Relaxed point defects in Tl2CuNbS4 (C2/c)

Each is one defect in a periodic cell, named by the atoms that it adds and removes. Nearby atoms may have rearranged, and its site needn't be the most stable one. Unless it was free, the lattice is the bulk crystal's, which may come from another functional.

One S vacancy (Cu8Nb8S31Tl16), relaxed in r2SCAN:
63
Lattice="0 -11.114 0 -5.1219 0 11.1825 -18.5976 0 10.9054" pbc="T T T"
S -2.771 -3.839 1.646
Nb -1.406 -8.131 2.69
Cu -1.367 -5.351 2.702
Cu -1.271 -10.902 2.758
S -2.525 -6.768 4.156
S -2.377 -1.203 4.244
Tl -4.668 -9.183 4.415
Tl -4.431 -3.595 4.58
Tl -7.596 -9.885 6.617
Tl -7.377 -4.564 6.584
S -9.278 -7.067 6.764
S -9.377 -1.475 6.802
S -11.96 -4.396 7.296
S -5.28 -1.724 7.265
S -5.439 -7.167 7.428
Nb -10.666 -0.067 8.031
Cu -10.032 -8.642 8.243
Nb -10.428 -5.78 8.281
Cu -3.832 -0.261 8.325
Nb -3.935 -8.588 8.386
Cu -10.446 -2.916 8.383
S -8.984 -4.404 9.4
S -11.34 -7.387 9.652
S -5.016 -10.017 9.822
S -11.375 -1.291 9.828
Tl -13.759 -4.885 9.878
S -4.924 -4.311 9.941
Tl -13.647 -10.296 10.031
Tl -7.318 -7.956 9.996
Tl -6.99 -1.93 10.013
Tl -16.721 -9.118 11.994
S -18.955 -6.791 12.074
Tl -16.589 -3.529 12.093
Tl -9.897 -6.328 12.308
S -18.682 -1.211 12.263
S -12.023 -3.881 12.363
S -11.917 -9.446 12.547
Tl -9.908 -1.085 12.593
S -14.554 -0.98 12.632
S -14.59 -6.623 12.691
S -7.954 -9.576 12.804
Nb -19.852 -2.57 13.691
Nb -13.168 -5.231 13.822
Cu -13.189 -2.453 13.798
Nb -13.168 -10.789 13.899
Cu -13.152 -8.009 13.888
S -18.451 -9.393 14.7
S -18.434 -4.013 14.754
S -11.721 -6.549 15.002
S -11.802 -1.09 15.071
S -14.364 -3.883 15.228
S -14.402 -9.419 15.271
Tl -16.307 -6.433 15.456
Tl -16.365 -0.88 15.478
Tl -19.304 -7.698 17.532
Tl -19.206 -2.084 17.647
S -21.444 -9.891 17.748
S -21.316 -4.476 17.895
S -17.514 -10.414 18.032
Nb -22.395 -3.036 19.316
Cu -22.487 -5.815 19.411
S -20.892 -1.639 20.331
S -21.008 -7.306 20.411
